Relaxed structures from a DFT study of interstitial H near the interface of Si4O5N2 on Si(001)

They can include metastable forms and reference structures, such as a clean host or a free molecule. Learned potentials proposed many of the starting structures, and made any amorphous part.

A periodic cell (H13N44O108Si308, charge +1), relaxed in HSE06:
473
Lattice="11.5491 11.5491 0 -11.5491 11.5491 0 -0.5436 -0.5228 28.8671" pbc="T T T"
O -0.683 18.84 0.135
O -0.633 7.283 0.158
O -11.156 11.346 0.324
O -8.248 11.317 0.346
O 3.305 11.318 0.345
O 0.396 11.354 0.326
Si -1.244 11.407 0.521
Si 10.303 11.426 0.513
Si -2.249 3.834 0.572
O 5.17 6.034 0.616
Si -6.608 11.248 0.635
Si 4.944 11.249 0.646
Si -2.252 15.367 0.565
O 5.134 17.576 0.61
Si 2.191 3.568 0.666
Si -6.979 7.539 0.67
Si 4.576 7.537 0.689
Si 2.197 15.11 0.696
Si -6.375 14.84 0.837
Si 5.168 14.84 0.833
Si -2.073 7.446 0.998
Si 2.275 7.584 1.042
Si -2.092 19 1.039
Si 1.848 11.349 1.14
Si -9.704 11.353 1.14
Si 2.274 19.134 1.054
O -5.997 8.075 1.849
Si -1.977 13.327 1.824
Si 9.567 13.34 1.827
O 5.564 8.075 1.865
Si 1.796 5.524 2.046
Si -1.99 9.571 1.976
Si 9.548 9.592 1.981
Si -6.067 13.008 2.139
Si 5.483 13.013 2.142
Si -6.082 16.785 2.059
Si 5.462 16.788 2.051
Si 1.802 17.073 2.061
Si -2.166 5.516 2.226
Si -9.706 13.381 2.243
Si -2.165 17.046 2.231
Si -6.015 9.663 2.3
Si 5.532 9.665 2.313
Si 1.852 13.37 2.259
Si 1.818 9.422 2.397
Si 1.816 20.977 2.402
Si -3.967 13.274 3.266
Si 7.583 13.27 3.269
Si -0.19 1.859 3.422
Si -4.155 5.6 3.42
Si -0.149 5.558 3.438
Si -3.931 9.648 3.397
Si 7.613 9.652 3.41
Si -0.187 13.41 3.426
Si -4.156 17.145 3.429
Si -0.145 17.105 3.446
Si 3.648 5.56 3.525
Si -0.209 9.451 3.53
Si 3.656 17.112 3.532
Si -0.211 21 3.532
Si -7.849 13.273 3.642
Si 3.708 13.269 3.653
Si -7.857 9.566 3.754
Si 3.686 9.564 3.758
Si -4.049 7.605 4.71
Si 7.503 7.605 4.715
Si -4.049 15.193 4.747
Si 7.499 15.198 4.741
Si -0.193 7.495 4.824
Si -0.186 11.446 4.793
Si 11.362 11.45 4.792
Si -3.963 11.483 4.82
Si 7.584 11.488 4.829
Si -0.196 19.045 4.827
Si -0.171 3.702 4.869
Si 3.698 7.512 4.889
Si -7.848 15.232 4.927
Si -0.172 15.249 4.875
Si 3.703 15.233 4.932
Si 3.701 19.065 4.891
Si -7.906 11.449 5.062
Si 3.645 11.445 5.069
Si -2.142 7.529 6.142
Si -2.142 19.079 6.148
Si -2.135 3.699 6.169
Si 1.747 3.682 6.244
Si 1.735 7.532 6.196
Si -5.904 7.556 6.193
Si 5.642 7.553 6.192
Si -5.887 11.427 6.225
Si -2.072 11.443 6.197
Si 5.661 11.424 6.233
Si 9.478 11.445 6.2
Si -5.904 15.22 6.224
Si -2.135 15.246 6.175
Si 1.749 15.232 6.247
Si 5.649 15.221 6.225
Si 1.736 19.082 6.196
Si -9.881 11.434 6.259
Si 1.667 11.435 6.262
Si -2.129 5.628 7.545
Si -2.104 9.477 7.512
Si 1.71 9.474 7.54
Si 9.446 9.48 7.515
Si -2.128 17.176 7.549
Si 1.71 21.024 7.54
Si 1.723 1.78 7.617
Si -5.898 5.627 7.559
Si 1.746 5.626 7.585
Si -5.927 9.483 7.555
Si 5.622 9.48 7.558
Si -5.921 13.314 7.599
Si -2.095 13.338 7.578
Si 1.724 13.329 7.62
Si 5.628 13.316 7.601
Si 9.455 13.343 7.577
Si -5.899 17.174 7.559
Si 1.747 17.177 7.586
Si -0.194 5.632 8.928
Si 3.7 5.633 8.919
Si -7.897 9.497 8.87
Si -4.007 9.491 8.912
Si -0.191 9.486 8.904
Si 3.651 9.496 8.871
Si 7.542 9.49 8.914
Si -7.869 13.301 8.922
Si -4.012 13.307 8.948
Si 3.681 13.302 8.924
Si 7.538 13.308 8.948
Si -0.193 17.181 8.93
Si 3.701 17.182 8.919
Si -0.19 21.036 8.905
Si -0.185 1.78 8.961
Si -4.013 5.631 8.952
Si -0.185 13.329 8.963
Si -4.014 17.179 8.953
Si -0.174 -0.16 10.313
Si -4.024 3.683 10.276
Si -0.172 3.698 10.294
Si -7.887 7.599 10.252
Si -4.015 7.584 10.281
Si -0.173 7.589 10.271
Si 3.662 7.598 10.254
Si 7.534 7.583 10.282
Si -7.888 11.381 10.284
Si -4.022 11.389 10.323
Si -0.173 11.388 10.313
Si 3.662 11.381 10.284
Si 7.527 11.389 10.323
Si -7.862 15.226 10.26
Si -4.024 15.23 10.276
Si -0.172 15.246 10.296
Si 3.687 15.227 10.261
Si -0.173 19.138 10.272
Si -2.109 3.647 11.614
Si 1.774 3.661 11.632
Si -2.084 7.611 11.626
Si -5.965 7.664 11.605
Si 5.584 7.663 11.606
Si -5.948 15.233 11.625
Si -2.109 15.195 11.615
Si 1.774 15.209 11.633
Si 5.601 15.234 11.625
Si 1.749 19.112 11.65
Si -2.084 19.159 11.627
Si 1.748 7.562 11.651
Si -9.784 11.38 11.684
Si -5.982 11.39 11.661
Si -2.091 11.395 11.683
Si 1.765 11.379 11.684
Si 5.568 11.39 11.661
Si 9.458 11.396 11.683
Si -2.063 5.617 12.834
Si -6.009 5.697 12.837
Si 5.54 5.695 12.837
Si -2.064 17.166 12.836
Si 1.759 5.59 12.956
Si -5.983 13.309 13.013
Si 5.567 13.31 13.013
Si 1.759 17.14 12.956
Si -2.103 1.764 13.051
Si 1.749 1.758 13.053
Si -9.745 9.464 13.076
Si -5.931 9.525 13.108
Si -2.099 9.496 13.074
Si 1.803 9.463 13.076
Si 5.618 9.525 13.108
Si 9.449 9.496 13.074
Si -2.102 13.313 13.052
Si 1.749 13.306 13.055
Si -4.031 5.777 14.025
Si -4.031 17.326 14.028
Si -0.209 5.443 14.241
Si -0.209 16.991 14.24
Si 3.699 5.673 14.297
Si 3.699 17.224 14.297
Si -0.181 1.714 14.432
Si -0.15 9.421 14.396
Si -4.066 13.276 14.374
Si -0.181 13.261 14.434
Si 7.483 13.278 14.374
Si -7.874 13.364 14.429
Si 3.676 13.363 14.429
Si -0.15 20.97 14.394
Si -7.835 9.46 14.521
Si 3.714 9.46 14.52
Si -3.992 9.627 14.511
Si 7.556 9.627 14.511
Si -4.22 3.866 15.273
Si -4.221 15.413 15.274
Si -0.122 7.364 15.524
Si -0.121 18.912 15.522
Si -4.016 7.544 15.574
Si 7.531 7.544 15.577
Si 3.607 3.811 15.735
Si 3.608 15.361 15.733
Si -0.266 3.619 15.824
Si -11.733 11.319 15.799
Si -0.185 11.318 15.803
Si -7.816 11.453 15.808
Si 3.734 11.451 15.809
Si -0.266 15.168 15.824
Si -7.807 7.47 15.86
Si 3.741 7.468 15.858
Si -3.931 11.54 16.052
Si 7.619 11.54 16.051
Si -2.485 3.864 16.739
Si -2.486 15.409 16.739
Si -2.064 7.078 16.764
Si -5.929 15.994 16.784
Si 5.62 15.997 16.78
Si -2.063 18.626 16.761
Si -5.762 6.797 16.935
Si 5.783 6.795 16.936
Si 1.695 6.874 16.913
Si 1.695 18.424 16.913
Si -9.803 11.741 17.011
Si 1.747 11.742 17.011
H -9.823 13.241 17.008
H 1.728 13.242 17.007
Si 1.7 4.372 17.053
Si 1.702 15.921 17.051
Si -5.976 11.515 17.307
Si 5.574 11.514 17.308
N -2.261 5.428 17.41
N -2.265 16.976 17.41
Si -1.872 11.514 17.469
Si 9.679 11.514 17.463
O -3.256 2.757 17.758
O -3.255 14.306 17.762
O 1.397 7.832 18.221
O -6.196 10.121 18.204
O 5.358 10.121 18.21
O 1.389 19.381 18.221
O -5.512 15.499 18.329
O 6.034 15.499 18.325
N -1.793 7.638 18.401
O -2.083 10.236 18.445
O 9.476 10.232 18.438
N -5.907 12.898 18.425
N 5.643 12.897 18.423
N -1.789 19.183 18.4
O -1.311 1.112 18.53
O 1.978 3.715 18.541
O -5.257 6.98 18.491
O 6.284 6.977 18.497
O -1.311 12.661 18.535
O 1.979 15.264 18.54
Si -4.653 14.147 18.595
Si 6.895 14.151 18.59
Si -1.857 6.016 18.943
Si -1.856 17.563 18.939
Si -9.707 11.504 19.347
Si 1.845 11.501 19.347
Si -2.168 8.942 19.408
Si -2.158 20.492 19.403
O -0.428 5.458 19.462
Si -7.126 9.95 19.547
O -0.431 16.997 19.459
O -8.133 8.674 19.563
O 3.421 8.673 19.572
Si 4.426 9.948 19.551
N -7.994 11.454 19.609
N 3.558 11.451 19.611
Si 1.815 8.373 19.677
Si 1.812 19.924 19.674
Si -7.016 12.877 19.787
Si 4.537 12.875 19.785
N 1.042 1.492 19.938
Si -4.413 7.073 19.874
N 1.045 13.04 19.939
Si -4.411 18.628 19.869
Si -0.681 1.318 20.029
Si 1.916 3.046 20.019
N -3.752 8.675 20.011
N 7.804 8.677 20.003
N -10.359 9.992 20.04
N 1.191 9.991 20.035
Si -0.678 12.864 20.033
Si 1.922 14.591 20.016
N -3.069 5.938 20.123
O -4.148 13.864 20.098
O 7.399 13.87 20.094
N -3.068 17.491 20.126
N -8.076 14.075 20.569
N 3.479 14.075 20.567
O 1.355 7.108 20.674
O -1.172 9.029 20.74
O 1.352 18.655 20.67
O -1.172 20.579 20.742
Si 0.439 5.713 20.812
O -6.142 9.716 20.805
O 5.416 9.713 20.809
O -3.996 11.249 20.828
O 7.558 11.256 20.817
Si 0.446 17.255 20.801
O -1.403 2.486 20.898
H -5.414 6.849 20.921
H 6.155 6.863 20.936
O -0.927 11.538 20.911
O 10.619 11.54 20.907
O -1.398 14.03 20.91
O 1.316 4.304 20.961
O 1.322 15.85 20.959
Si -4.541 9.745 21.069
Si 7.018 9.754 21.055
Si -0.092 10.186 21.165
Si -4.51 12.739 21.228
Si 7.043 12.747 21.225
Si -0.094 21.74 21.167
N -6.189 12.719 21.336
N 5.364 12.716 21.334
Si -2.541 5.656 21.727
Si -2.535 17.191 21.718
N -0.806 5.889 22.028
N -0.802 17.422 22.021
H -8.653 12.065 22.084
H 2.901 12.069 22.082
Si -7.679 13.16 22.066
Si 3.877 13.161 22.065
O -2.911 4.161 22.212
O -2.905 15.705 22.226
Si -2.298 2.674 22.258
Si -2.298 14.211 22.266
O 7.985 13.218 22.448
O -3.57 13.216 22.454
O -3.475 6.685 22.563
O -4.257 9.259 22.601
O 7.327 9.263 22.588
O -3.453 18.206 22.602
O -11.008 10.356 22.667
O 0.555 10.351 22.657
Si -4.345 7.81 23.315
Si 7.223 7.82 23.295
O -5.933 7.425 23.377
O 5.642 7.442 23.381
O -1.39 2.445 23.566
O -7.606 13.587 23.641
O 3.955 13.589 23.64
O -1.402 13.995 23.588
H 1.248 4.747 23.721
Si -0.602 6.173 23.717
H 1.285 16.326 23.703
Si -0.584 17.727 23.696
O -0.761 19.313 24.026
O -0.759 7.753 24.084
Si 1.012 10.879 24.144
Si -10.549 10.89 24.153
H -4.483 4.386 24.347
N 0.843 5.464 24.307
N 0.851 17.014 24.303
O -8.345 8.064 24.364
O 3.238 8.101 24.353
O -9.046 11.483 24.372
O 2.508 11.492 24.365
H -4.467 15.872 24.372
O -1.917 5.548 24.452
O -1.883 17.108 24.488
O 0.038 0.545 24.612
O 0.042 12.084 24.597
Si -6.852 7.51 24.704
Si 4.709 7.52 24.7
Si -1.065 1.67 24.939
N -3.74 7.754 24.92
Si -7.971 12.588 24.911
Si 3.58 12.593 24.909
Si -1.059 13.196 24.943
N -3.716 19.306 24.915
N 0.885 9.483 25.125
N 0.858 21.033 25.132
N -4.445 4.959 25.177
N -4.44 16.488 25.172
Si -3.205 17.661 25.222
Si -3.175 6.1 25.313
Si -0.672 20.316 25.298
O -6.95 6.031 25.398
O 4.611 6.027 25.364
Si -0.64 8.755 25.356
O 9.762 9.921 25.417
O -6.644 11.818 25.426
O 4.898 11.81 25.436
O -1.762 9.907 25.469
Si -9.374 8.497 25.556
Si 2.194 8.495 25.553
O -2.328 12.463 25.63
O 9.21 12.477 25.613
N -6.19 8.628 25.83
N 5.388 8.603 25.856
O -0.532 2.77 25.981
Si 1.336 5.542 25.957
Si -4.506 8.836 26.039
Si 7.061 8.849 26.032
N -4.283 10.558 26.041
N 7.265 10.56 26.044
O -0.511 14.297 25.991
Si 1.342 17.091 25.952
O -8.514 13.503 26.13
O 3.037 13.516 26.124
Si -5.812 5.15 26.182
O 1.815 7.064 26.21
Si -5.836 16.683 26.163
O 1.734 18.633 26.23
Si -2.652 11.009 26.27
Si 8.899 11.028 26.253
O 2.471 4.467 26.383
O 2.461 16.019 26.399
O -0.808 19.426 26.649
O -0.643 7.91 26.727
O -8.612 9.363 26.669
O 2.959 9.355 26.675
Si -5.633 11.466 26.662
Si 5.911 11.471 26.67
N -6.459 15.224 26.799
N 5.093 15.231 26.808
N -2.678 6.176 26.934
N -2.714 17.585 26.948
N -0.005 5.248 27.002
Si -8.162 14.836 27.014
Si 3.403 14.842 27.016
N -0.009 16.78 26.997
Si -7.112 9.102 27.185
Si 4.449 9.094 27.202
H -2.792 16.584 27.172
Si -0.406 3.611 27.348
O -5.084 12.849 27.312
O 6.461 12.849 27.316
O -5.247 6.029 27.435
Si -1.089 6.511 27.422
Si -0.393 15.132 27.355
O -5.256 17.577 27.41
Si -1.047 18.05 27.429
O 7.554 8.354 27.512
O -4.11 8.384 27.553
O 9.236 10.999 27.84
Si -3.917 6.804 27.946
N -6.468 10.54 27.888
N 5.099 10.529 27.901
O -2.331 11.011 27.862
Si -5.494 14.297 27.943
Si 6.061 14.304 27.946
Si -3.989 18.363 28.007
O 0.705 2.847 28.225
O -7.193 7.894 28.237
O -1.74 15.195 28.229
O -1.688 3.58 28.295
O 4.4 7.886 28.255
O 0.65 14.376 28.296
O -4.137 3.425 28.516
H 1.23 7.29 28.544
O -4.134 15.001 28.484
H 1.184 18.827 28.568
N -8.369 14.549 28.73
N 3.165 14.542 28.727

A periodic cell (H13N44O108Si308, net moment 1 μB), relaxed in HSE06:
473
Lattice="11.5491 11.5491 0 -11.5491 11.5491 0 -0.5436 -0.5228 28.8671" pbc="T T T"
O -0.725 18.809 0.113
O -0.63 7.247 0.152
O -8.236 11.314 0.333
O 0.399 11.343 0.302
O -11.152 11.351 0.337
O 3.298 11.323 0.351
Si -1.241 11.399 0.512
Si 10.303 11.4 0.531
Si 2.341 3.582 0.625
Si -2.231 3.799 0.565
Si -6.59 11.257 0.595
Si 4.937 11.252 0.641
O 5.14 17.569 0.63
O 5.194 6.051 0.665
Si -6.988 7.527 0.686
Si 4.593 7.551 0.685
Si 2.149 15.126 0.714
Si 5.14 14.84 0.843
Si -2.086 15.311 0.838
Si -6.238 14.98 0.869
Si -2.066 7.424 0.996
Si 2.292 7.595 1.035
Si -2.15 18.962 0.971
Si -9.689 11.356 1.132
Si 1.84 11.352 1.137
Si 2.265 19.131 1.058
O -5.996 8.082 1.849
Si 9.576 13.323 1.838
O 5.556 8.098 1.878
Si -1.892 13.267 1.924
Si 1.847 5.525 2.031
Si -1.979 9.558 1.97
Si -2.002 21.094 1.965
Si -6.002 13.049 2.063
Si 5.488 13.011 2.144
Si 5.461 16.779 2.069
Si 1.8 17.085 2.092
Si -2.151 5.491 2.218
Si -9.654 13.401 2.206
Si -6.086 16.87 2.159
Si -6.003 9.675 2.284
Si 5.536 9.685 2.32
Si 1.85 13.367 2.27
Si -2.121 17.096 2.303
Si 1.823 9.427 2.398
Si 1.826 20.982 2.4
Si -3.936 13.263 3.272
Si 7.592 13.27 3.274
Si -0.15 1.872 3.398
Si -0.119 5.545 3.416
Si -4.14 5.591 3.419
Si -3.921 9.648 3.392
Si 7.627 9.657 3.409
Si -0.199 9.446 3.536
Si -0.138 13.356 3.506
Si -0.118 17.146 3.506
Si 3.661 17.122 3.55
Si -4.125 17.164 3.476
Si -0.206 20.995 3.524
Si 3.637 5.609 3.575
Si -7.789 13.299 3.591
Si -7.842 9.578 3.745
Si 3.715 13.273 3.654
Si 3.69 9.586 3.763
Si -4.034 7.603 4.704
Si 7.526 7.625 4.742
Si 7.511 15.195 4.746
Si -0.174 7.483 4.815
Si -3.945 11.479 4.827
Si 7.598 11.489 4.832
Si 11.386 11.455 4.77
Si -4.031 15.189 4.757
Si -0.148 3.701 4.861
Si 3.702 7.551 4.922
Si -0.147 11.41 4.85
Si -7.826 15.24 4.92
Si -0.157 15.25 4.89
Si 3.711 15.236 4.938
Si -0.159 19.075 4.872
Si 3.719 19.082 4.897
Si -7.872 11.477 5.031
Si 3.655 11.457 5.082
Si -2.125 7.526 6.135
Si -2.115 3.7 6.163
Si 1.768 3.682 6.239
Si 1.738 7.542 6.214
Si -5.885 7.56 6.194
Si 5.659 7.566 6.208
Si -9.851 11.448 6.235
Si -5.87 11.429 6.224
Si -2.058 11.434 6.213
Si 5.676 11.426 6.237
Si 9.502 11.455 6.19
Si -5.888 15.222 6.228
Si -2.12 15.246 6.187
Si 5.66 15.221 6.229
Si -2.12 19.098 6.17
Si 1.769 19.105 6.224
Si 1.697 11.42 6.304
Si 1.76 15.236 6.26
Si -2.114 5.628 7.542
Si -2.091 9.47 7.519
Si 9.466 9.498 7.524
Si 1.741 21.052 7.546
Si -2.079 1.797 7.574
Si 1.737 1.781 7.612
Si -5.887 5.63 7.559
Si 1.762 5.626 7.585
Si -5.913 9.487 7.557
Si 1.727 9.467 7.575
Si 5.636 9.488 7.573
Si -5.91 13.315 7.6
Si -2.083 13.337 7.587
Si 1.737 13.333 7.635
Si 5.64 13.317 7.605
Si -5.887 17.178 7.563
Si -2.116 17.182 7.555
Si 1.764 17.185 7.594
Si -0.181 5.633 8.927
Si 3.712 5.635 8.923
Si -7.876 9.507 8.88
Si -3.996 9.49 8.916
Si -0.184 9.488 8.919
Si 3.67 9.492 8.893
Si 7.559 9.501 8.921
Si -7.858 13.302 8.921
Si 3.695 13.304 8.932
Si 7.552 13.311 8.947
Si -0.18 17.188 8.934
Si 3.716 17.186 8.926
Si -0.167 21.052 8.906
Si -0.17 1.783 8.959
Si -4 5.632 8.95
Si -4.002 13.308 8.951
Si -0.175 13.33 8.972
Si -4.003 17.184 8.957
Si -0.161 -0.152 10.318
Si -4.014 3.685 10.276
Si -0.161 3.699 10.293
Si -7.876 7.604 10.256
Si -4.006 7.583 10.283
Si -0.163 7.587 10.277
Si 3.675 7.594 10.267
Si 7.545 7.589 10.284
Si -7.874 11.388 10.291
Si -4.012 11.39 10.326
Si -0.166 11.391 10.322
Si 3.671 11.384 10.294
Si 7.537 11.397 10.329
Si -7.853 15.226 10.26
Si -4.016 15.233 10.278
Si 3.699 15.229 10.267
Si -0.163 15.251 10.299
Si -0.16 19.148 10.27
Si -2.099 3.649 11.613
Si 1.783 3.663 11.633
Si -2.076 7.611 11.629
Si -5.955 7.665 11.609
Si 5.597 7.664 11.614
Si -5.941 15.234 11.626
Si -2.101 15.198 11.616
Si 1.783 15.211 11.635
Si 5.612 15.236 11.628
Si -2.073 19.165 11.626
Si 1.757 7.563 11.658
Si -9.774 11.385 11.688
Si -5.971 11.393 11.666
Si -2.084 11.399 11.688
Si 1.773 11.381 11.691
Si 5.577 11.394 11.667
Si 9.469 11.401 11.686
Si 1.758 19.116 11.65
Si -2.056 5.618 12.836
Si -6.002 5.698 12.84
Si 5.548 5.695 12.84
Si -2.055 17.169 12.833
Si 1.765 5.59 12.96
Si -5.975 13.311 13.016
Si 5.572 13.313 13.017
Si 1.766 17.142 12.954
Si -2.096 1.769 13.053
Si -9.74 9.466 13.076
Si -5.925 9.527 13.111
Si -2.093 9.498 13.076
Si 1.809 9.466 13.083
Si 5.624 9.529 13.114
Si 9.456 9.5 13.075
Si -9.792 13.311 13.056
Si -2.097 13.316 13.055
Si 1.754 13.308 13.057
Si -4.023 5.778 14.027
Si -4.023 17.325 14.025
Si -0.205 5.444 14.244
Si -0.202 16.99 14.238
Si 3.705 5.674 14.299
Si 3.703 17.226 14.296
Si -0.175 1.718 14.432
Si -0.147 9.425 14.401
Si -4.06 13.277 14.377
Si -0.176 13.261 14.438
Si 7.489 13.28 14.376
Si -7.868 13.365 14.431
Si 3.679 13.367 14.431
Si -0.145 20.972 14.395
Si -7.832 9.46 14.519
Si 3.719 9.463 14.525
Si -3.986 9.63 14.512
Si 7.562 9.631 14.514
Si -4.218 3.867 15.273
Si -4.217 15.413 15.271
Si -0.12 7.366 15.526
Si -0.119 18.912 15.519
Si -4.013 7.546 15.573
Si 7.533 7.543 15.57
Si 3.611 3.812 15.737
Si 3.606 15.364 15.733
Si -0.266 3.62 15.826
Si -11.733 11.323 15.797
Si -0.187 11.321 15.811
Si -7.817 11.45 15.807
Si 3.732 11.457 15.813
Si -0.262 15.168 15.824
Si -7.807 7.471 15.858
Si 3.742 7.47 15.86
Si -3.929 11.54 16.054
Si 7.617 11.545 16.055
Si -2.487 3.864 16.741
Si -2.484 15.406 16.735
Si -2.063 7.082 16.765
Si -5.925 15.992 16.784
Si 5.617 16.001 16.776
Si -2.064 18.619 16.752
Si -5.762 6.801 16.93
Si 5.785 6.794 16.928
Si 1.695 6.877 16.917
Si 1.695 18.423 16.912
Si -9.804 11.741 17.01
Si 1.744 11.744 17.019
H -9.819 13.24 17.007
H 1.725 13.244 17.012
Si 1.7 4.374 17.052
Si 1.702 15.921 17.055
Si -5.977 11.51 17.303
Si 5.569 11.523 17.312
N -2.259 5.431 17.405
N -2.263 16.972 17.403
Si -1.876 11.516 17.48
Si 9.677 11.519 17.46
O -3.262 2.765 17.765
O -3.254 14.3 17.754
O 1.393 7.835 18.223
O -6.191 10.117 18.203
O 5.345 10.127 18.204
O 1.389 19.38 18.217
O -5.506 15.495 18.328
O 6.026 15.509 18.322
N -1.797 7.639 18.403
O 9.479 10.23 18.423
N -5.911 12.897 18.413
N 5.638 12.904 18.43
N -1.793 19.181 18.384
O -1.319 1.116 18.53
O 1.973 3.71 18.537
O -5.254 6.982 18.484
O 6.283 6.977 18.484
O -2.091 10.235 18.451
O -1.319 12.664 18.548
O 1.978 15.26 18.542
Si -4.651 14.139 18.588
Si 6.886 14.161 18.596
Si -1.859 6.014 18.94
Si -1.861 17.563 18.934
Si -9.711 11.497 19.345
Si -2.174 8.941 19.415
Si 1.835 11.505 19.356
Si -2.17 20.487 19.384
O -0.429 5.456 19.455
Si -7.126 9.946 19.543
Si 4.417 9.954 19.549
O -0.433 17.003 19.453
O -8.133 8.67 19.556
O 3.413 8.677 19.572
N -7.995 11.449 19.595
N 3.549 11.457 19.611
Si 1.807 8.375 19.682
Si 1.811 19.92 19.672
Si -7.019 12.874 19.774
Si 4.528 12.879 19.794
N 1.037 1.485 19.936
Si -4.416 7.066 19.872
N 1.034 13.043 19.948
Si -4.419 18.631 19.863
Si -0.686 1.308 20.031
Si 1.909 3.039 20.015
N -3.756 8.668 20.018
N 7.791 8.685 19.978
N -10.362 9.986 20.034
N 1.183 9.992 20.042
Si -0.69 12.869 20.049
Si 1.912 14.594 20.023
N -3.075 5.926 20.114
O -4.141 13.838 20.085
O 7.382 13.897 20.104
N -3.075 17.494 20.114
N -8.083 14.067 20.558
N 3.468 14.075 20.576
O 1.347 7.105 20.672
O -1.179 9.028 20.745
O 1.35 18.654 20.666
O -1.181 20.561 20.717
Si 0.433 5.708 20.81
O -6.147 9.711 20.805
O 5.412 9.723 20.8
O 7.546 11.275 20.762
Si 0.432 17.26 20.805
O -1.4 2.468 20.916
H -5.423 6.837 20.911
H 6.132 6.864 20.912
O -3.998 11.235 20.86
O -0.938 11.537 20.916
O 10.61 11.522 20.893
O -1.408 14.032 20.931
O 1.309 4.297 20.955
Si 7.017 9.771 21.032
O 1.31 15.853 20.959
Si -4.548 9.731 21.084
Si -0.101 10.186 21.174
Si -4.515 12.732 21.231
Si 7.034 12.752 21.218
Si -0.108 21.718 21.153
N -6.194 12.716 21.322
N 5.356 12.719 21.341
Si -2.551 5.636 21.719
Si -2.551 17.219 21.721
N -0.818 5.876 22.019
H -8.652 12.038 22.05
N -0.813 17.436 22.016
H 2.898 12.059 22.088
Si -7.69 13.142 22.051
Si 3.867 13.158 22.075
O -2.919 4.141 22.204
O -2.93 15.725 22.208
Si -2.302 2.657 22.272
Si -2.32 14.234 22.281
O 7.982 13.197 22.446
O -3.492 6.659 22.547
O -3.591 13.233 22.456
O -3.478 18.272 22.54
O -4.276 9.225 22.611
O 7.343 9.315 22.563
O -11.041 10.31 22.653
O 0.538 10.35 22.666
O 5.616 7.54 23.323
Si -4.366 7.769 23.314
Si 7.217 7.872 23.285
O -5.954 7.386 23.369
O -1.413 2.443 23.596
O -7.637 13.559 23.626
O 3.932 13.587 23.648
O -1.439 14.008 23.61
H 1.189 4.673 23.72
Si -0.614 6.149 23.711
H 1.236 16.299 23.729
Si -0.619 17.721 23.706
O -0.786 19.306 24.045
O -0.762 7.726 24.09
Si -10.591 10.844 24.139
H -4.547 16.082 24.13
Si 0.978 10.884 24.16
N 0.832 5.432 24.284
O 3.187 8.191 24.301
O -9.101 11.463 24.316
N 0.8 16.988 24.324
H -4.497 4.325 24.358
O -1.93 5.515 24.437
O -8.368 8.02 24.36
O 2.475 11.498 24.378
O -1.946 17.113 24.428
O -0.009 0.501 24.587
Si 4.665 7.607 24.628
O -0.001 12.086 24.598
Si -6.878 7.463 24.695
N -3.757 7.691 24.915
Si -8.011 12.532 24.872
Si 3.557 12.591 24.921
N -3.738 19.357 24.891
Si -1.076 1.643 24.956
Si -1.115 13.186 24.961
N -4.535 16.63 24.977
N 0.848 9.489 25.14
N 0.846 21.001 25.128
N -4.455 4.902 25.185
Si -3.223 17.685 25.247
Si -3.186 6.045 25.314
O 4.508 6.11 25.265
O -6.714 11.674 25.319
Si -0.687 20.291 25.335
Si -0.658 8.733 25.362
O 4.883 11.816 25.435
O 4.588 17.531 25.383
Si 2.167 8.504 25.542
O -1.791 9.869 25.474
O 9.762 9.913 25.46
O -2.389 12.418 25.601
O 9.198 12.47 25.646
Si 2.146 19.994 25.556
N -6.207 8.569 25.828
N 5.34 8.654 25.81
Si 1.337 5.519 25.93
O -0.494 2.721 25.999
Si -4.521 8.768 26.032
Si 7.023 8.848 26.031
N -4.306 10.48 25.996
O -0.592 14.25 26.049
Si -5.903 16.749 25.987
Si 1.265 17.053 25.986
N 7.251 10.564 26.06
O -8.517 13.429 26.123
O 3.011 13.505 26.138
Si -5.827 5.114 26.182
O 1.801 7.05 26.159
O 1.73 18.582 26.238
O 2.457 4.427 26.345
Si -2.691 10.971 26.263
Si 8.884 11.014 26.279
O 2.409 15.996 26.425
N -6.497 15.209 26.473
Si -5.687 11.367 26.551
O -0.659 7.88 26.728
O -8.632 9.313 26.665
O 2.922 9.331 26.694
Si 5.895 11.468 26.673
O -0.735 19.416 26.685
H -3.907 14.919 26.844
N 5.064 15.213 26.826
N -2.68 6.124 26.934
Si -8.121 14.806 26.925
N -2.77 17.678 26.885
N 0.003 5.224 26.991
Si 3.366 14.833 27.033
N -0.102 16.751 27.004
O -5.167 12.782 27.086
Si -7.134 9.051 27.177
Si 4.43 9.093 27.188
O 6.435 12.843 27.333
Si -5.19 14.382 27.263
O -5.33 17.518 27.317
Si -0.349 3.578 27.356
O -5.252 5.996 27.428
Si -1.09 6.474 27.416
Si -0.533 15.127 27.398
Si -1.183 18.024 27.384
O -4.11 8.338 27.546
O 7.381 8.335 27.536
N -6.482 10.5 27.843
Si -3.917 6.761 27.946
N 5.067 10.533 27.894
O -2.366 10.998 27.86
O 9.219 10.99 27.868
Si -4.016 18.289 27.897
Si 6.049 14.299 27.962
O 0.838 2.877 28.192
O -7.196 7.859 28.241
O 4.406 7.884 28.243
O -1.614 3.496 28.329
O -1.904 15.081 28.258
O 0.555 14.428 28.354
O -4.117 3.401 28.501
H 1.228 7.292 28.543
H 1.166 18.81 28.577
N 3.125 14.534 28.744
N -8.192 14.573 28.677
O -5.415 14.615 28.848
